Relaxed crystal structures

Sc6FeAl2 (P-62m), relaxed in r2SCAN:
{"group": "P-62m", "cell": {"a": 7.903, "c": 3.535}, "sites": [["Sc", "3f", 0.3965, 0, 0], ["Sc", "3g", 0.7558, 0, 0.5], ["Fe", "1a", 0, 0, 0], ["Al", "2d", "1/3", "2/3", 0.5]]}

Fe4AlGe (P3m1), no spin, relaxed in r2SCAN:
{"group": "P3m1", "cell": {"a": 3.947, "c": 4.878}, "sites": [["Fe", "1a", 0, 0, 0], ["Fe", "1b", "1/3", "2/3", 0.1473], ["Al", "1c", "2/3", "1/3", 0.3138], ["Fe", "1a", 0, 0, 0.4992], ["Ge", "1b", "1/3", "2/3", 0.6586], ["Fe", "1c", "2/3", "1/3", 0.8252]]}
